Relaxed structures from a DFT study of interstitial H in amorphous InGaZnO4

They can include metastable forms and reference structures, such as a clean host or a free molecule. Learned potentials proposed many of the starting structures, and made any amorphous part.

A periodic cell (24 Ga, 1 H, 24 In, 96 O and 24 Zn atoms, charge -1), relaxed in HSE06:
169
Lattice="12.9591 0 0 0 12.9591 0 0 0 12.9591" pbc="T T T"
O 7.459 0.471 0.091
Zn 1.142 10.144 0.186
O 10.308 0.614 0.344
O 3.385 5.901 0.319
In 5.413 6.232 0.385
Zn 11.257 9.824 0.449
In 10.366 2.668 0.556
Zn 8.74 8.316 0.724
In 12.017 6.926 0.909
Zn 11.831 12.755 1.116
O 0.405 0.979 1.231
O 7.659 6.812 1.187
O 2.718 9.704 1.192
O 9.592 4.459 1.267
O 12.619 10.953 1.266
O 6.629 2.59 1.525
O 10.458 8.336 1.475
In 4.271 11.059 1.55
In 2.54 4.421 1.613
O 5.948 9.632 1.597
O 8.822 11.387 1.625
O 3.434 12.935 1.635
Ga 7.052 0.849 1.86
O 3.979 2.983 2.053
O 0.783 7.064 2.24
Zn 1.591 12.686 2.189
O 5.597 5.418 2.272
Ga 7.231 10.806 2.254
O 6.108 12.301 2.395
O 0.641 4.045 2.455
O 10.961 2.546 2.607
Ga 5.608 3.614 2.657
In 2.241 8.397 2.682
Ga 3.65 1.381 2.819
O 11.442 6.022 2.903
In 12.921 2.146 3.036
Ga 7.62 6.338 2.987
O 8.431 0.926 3.068
O 4.097 7.732 3.111
Zn 9.758 12.423 3.141
O 11.622 12.476 3.142
Ga 12.524 10.875 3.205
In 10.148 4.336 3.289
Ga 0.315 5.632 3.29
O 1.369 11.199 3.374
O 1.936 1.309 3.516
O 2.856 5.264 3.576
Zn 10.6 7.847 3.583
O 8.119 4.675 3.652
O 4.155 10.759 3.824
Ga 4.568 6.047 3.863
In 5.428 9.06 3.938
O 11.896 9.331 3.938
O 7.313 9.977 3.854
O 5.013 1.298 4.078
O 6.297 7.014 4.13
O 8.777 7.374 4.11
Zn 5.151 12.339 4.369
O 5.362 4.115 4.462
O 1.935 8.879 4.704
In 8.006 1.017 5.013
Ga 2.37 10.835 4.973
O 12.905 1.819 5.103
O 0.507 5.476 5.1
O 9.386 11.995 5.102
O 10.798 4.094 5.341
Zn 7.161 4.47 5.288
Ga 1.699 1.222 5.437
Zn 8.082 10.607 5.447
Ga 7.452 7.671 5.537
O 2.879 12.633 5.527
In 2.41 4.76 5.625
O 11.273 7.192 5.599
O 6.725 12.371 5.628
O 4.017 6.288 5.754
In 12.871 8.878 5.771
In 4.871 2.524 5.892
O 2.77 2.723 5.857
O 0.606 10.877 5.945
O 7.092 2.612 5.994
Ga 11.823 5.464 5.962
O 5.989 8.848 6.026
Zn 11.404 2.369 6.183
O 9.556 1.401 6.449
In 3.013 8.096 6.39
O 7.075 6.035 6.53
O 8.644 8.917 6.452
O 3.39 10.182 6.637
Ga 9.862 12.516 6.795
Ga 10.215 7.984 6.889
O 1.127 7.825 7.141
O 1.085 0.445 7.245
O 11.365 9.353 7.227
O 4.877 0.933 7.319
Ga 5.323 5.996 7.361
Ga 0.036 11.774 7.378
Ga 6.466 12.644 7.43
O 4.86 4.171 7.5
In 3.419 12.231 7.506
Zn 8.252 2.404 7.621
H 0.618 1.18 7.69
O 2.138 5.026 7.739
O 12.204 5.378 7.738
O 11.38 12.544 7.72
O 8.491 11.738 7.841
O 4.314 7.473 8.014
In 5.31 9.448 7.987
O 12.151 2.377 8.056
O 9.623 6.827 8.162
O 5.327 11.495 8.222
Zn 8.067 5.693 8.326
Zn 8.539 9.776 8.316
O 7.193 0.967 8.55
In 0.842 6.466 8.65
Ga 3.404 4.134 8.699
O 8.472 3.866 8.756
Ga 12.241 3.954 8.882
O 0.187 10.842 8.983
O 6.288 6.073 9.129
Zn 11.781 9.483 9.118
O 6.997 9.079 9.161
Zn 11.566 0.91 9.293
In 5.327 1.653 9.345
O 3.394 2.452 9.349
O 2.564 12.381 9.4
Zn 8.539 12.954 9.594
O 9.77 1.451 9.723
O 9.872 9.412 9.749
O 12.247 7.628 9.775
O 4.114 9.466 9.794
O 10.858 4.407 10.1
O 0.488 4.63 10.139
In 10.399 6.733 10.108
In 4.022 7.434 10.137
Ga 9.386 3.188 10.192
O 3.907 5.189 10.213
Ga 0.899 11.938 10.278
O 1.996 7.065 10.389
Zn 7.075 7.611 10.378
Zn 5.941 4.689 10.456
O 12.734 0.334 10.662
Zn 2.813 1.184 10.698
O 6.257 2.821 10.695
O 4.759 0.203 10.771
In 3.753 11.206 10.771
O 8.524 6.465 10.864
Ga 8.987 10.17 11.141
O 8.086 11.845 11.101
Zn 0.461 7.674 11.372
In 2.256 5.176 11.605
O 1.797 11.028 11.587
Ga 12.153 4.729 11.658
O 5.458 7.626 11.73
Zn 6.218 12.543 11.863
O 8.889 3.262 11.953
O 10.826 6.071 12.214
O 7.905 9.116 12.181
In 0.875 1.8 12.255
O 6.59 4.878 12.347
O 10.21 10.929 12.279
O 12.061 3.043 12.355
O 5.051 11.032 12.437
Zn 6.927 2.855 12.503
O 0.401 5.922 12.486
Zn 5.977 9.333 12.563
In 8.671 5.383 12.659
O 2.059 3.505 12.752
O 12.766 8.693 12.785
Ga 9.047 12.327 12.891

A periodic cell (24 Ga, 24 In, 96 O and 24 Zn atoms), relaxed in r2SCAN:
168
Lattice="12.9591 0 0 0 12.9591 0 0 0 12.9591" pbc="T T T"
O 7.518 0.529 0.089
O 3.319 5.511 0.112
Zn 1.135 10.169 0.174
O 10.378 0.632 0.272
In 5.328 6.206 0.344
Zn 11.243 9.797 0.45
In 10.185 2.671 0.63
Zn 8.725 8.321 0.75
In 12.03 6.905 0.943
O 2.751 9.694 1.098
O 0.369 0.943 1.205
O 7.604 6.821 1.193
Zn 11.76 12.707 1.202
O 9.588 4.553 1.276
O 12.592 10.941 1.28
O 6.582 2.595 1.506
O 10.445 8.333 1.501
In 4.293 11.077 1.529
O 5.968 9.615 1.577
O 8.862 11.398 1.602
O 3.396 12.945 1.585
In 2.587 4.534 1.742
Ga 7.021 0.85 1.861
O 3.878 2.952 2.013
O 5.344 5.379 2.206
O 0.866 7.026 2.203
Ga 7.256 10.808 2.227
Zn 1.576 12.63 2.157
O 6.101 12.281 2.344
O 0.668 4.032 2.358
O 10.945 2.562 2.626
Ga 5.536 3.586 2.639
In 2.214 8.511 2.687
Ga 3.593 1.35 2.825
O 11.479 6.026 2.92
O 8.44 0.922 3.037
Ga 7.673 6.37 2.986
O 4.069 7.721 3.04
In 12.91 2.135 3.064
Ga 12.534 10.866 3.237
Zn 9.746 12.383 3.168
O 11.63 12.481 3.2
In 10.126 4.371 3.311
Ga 0.354 5.625 3.29
O 1.406 11.105 3.306
O 1.874 1.233 3.532
O 8.063 4.664 3.602
Zn 10.601 7.865 3.593
O 2.785 5.322 3.656
O 7.371 9.935 3.81
O 4.152 10.708 3.764
Ga 4.548 6.074 3.875
In 5.451 9.043 3.853
O 11.912 9.307 3.923
O 5.052 1.334 3.989
O 6.297 6.998 4.09
O 8.801 7.355 4.135
O 5.332 4.152 4.427
Zn 4.978 12.361 4.473
O 1.946 8.881 4.728
In 7.97 0.972 4.993
Ga 2.399 10.837 4.968
O 12.884 1.843 5.134
O 0.462 5.418 5.1
O 9.351 11.97 5.099
Zn 7.149 4.486 5.267
O 10.715 4.12 5.355
O 3.091 12.608 5.366
Ga 1.673 1.203 5.51
Ga 7.438 7.685 5.54
Zn 8.006 10.602 5.454
O 11.263 7.227 5.588
O 6.671 12.31 5.63
In 2.383 4.766 5.676
In 4.873 2.551 5.842
O 2.774 2.72 5.802
O 4.031 6.316 5.761
In 12.866 8.893 5.784
O 7.087 2.62 5.948
Ga 11.773 5.482 5.945
O 0.585 10.905 5.858
O 5.966 8.869 6.002
Zn 11.353 2.373 6.159
O 9.534 1.372 6.426
In 3.023 8.117 6.406
O 7.096 6.043 6.516
O 8.624 8.931 6.455
O 3.372 10.223 6.695
Ga 9.898 12.489 6.784
Ga 10.203 8.008 6.89
O 1.364 0.316 7.19
O 1.125 7.867 7.166
O 11.353 9.383 7.25
O 4.895 0.964 7.271
Ga 5.345 6.04 7.342
Ga 0.139 11.89 7.307
O 4.89 4.208 7.429
Ga 6.398 12.65 7.421
In 3.312 12.378 7.513
Zn 8.269 2.414 7.556
O 12.14 5.477 7.725
O 11.454 12.622 7.663
O 2.123 5.056 7.754
O 8.581 11.7 7.884
O 11.923 2.502 8.023
O 4.317 7.499 8.037
In 5.232 9.524 7.988
O 9.596 6.869 8.177
Zn 8.099 5.67 8.338
Zn 8.521 9.757 8.327
O 5.242 11.58 8.327
O 7.241 0.94 8.507
Ga 3.451 4.16 8.625
O 8.445 3.825 8.75
In 0.795 6.495 8.653
Ga 12.06 4.052 8.854
O 0.212 10.96 8.972
O 6.301 6.078 9.105
Zn 11.866 9.532 9.102
Zn 11.614 0.992 9.184
O 3.461 2.458 9.193
O 6.943 9.137 9.175
In 5.405 1.682 9.295
O 2.607 12.606 9.569
Zn 8.595 12.933 9.56
O 12.273 7.704 9.822
O 9.882 9.331 9.792
O 4.012 9.498 9.818
O 9.828 1.408 9.851
O 10.74 4.463 10.132
O 0.369 4.636 10.115
In 3.95 7.44 10.148
Ga 9.343 3.156 10.213
O 3.908 5.154 10.18
In 10.308 7.039 10.154
Zn 6.999 7.62 10.327
Ga 0.956 12.013 10.261
Zn 5.942 4.705 10.43
O 1.96 6.966 10.41
O 12.883 0.534 10.631
Zn 3 1.408 10.723
O 6.307 2.849 10.665
In 3.795 11.286 10.782
O 4.784 0.343 10.865
O 8.455 6.508 10.855
O 8.099 11.855 11.103
Ga 8.979 10.17 11.155
In 2.148 4.878 11.432
Zn 0.5 7.602 11.44
Ga 11.993 4.823 11.613
O 5.383 7.631 11.746
O 1.795 11.231 11.685
O 2.126 2.718 11.851
Zn 6.266 12.596 11.879
O 8.828 3.287 11.98
O 10.798 6.228 12.206
O 7.901 9.119 12.201
O 10.253 10.934 12.249
In 0.355 1.769 12.258
O 6.553 4.884 12.33
O 11.859 3.175 12.418
O 5.11 11.068 12.416
Zn 6.879 2.861 12.501
O 0.414 5.756 12.518
In 8.627 5.43 12.644
Zn 5.974 9.332 12.556
O 12.8 8.667 12.816
Ga 9.078 12.346 12.866
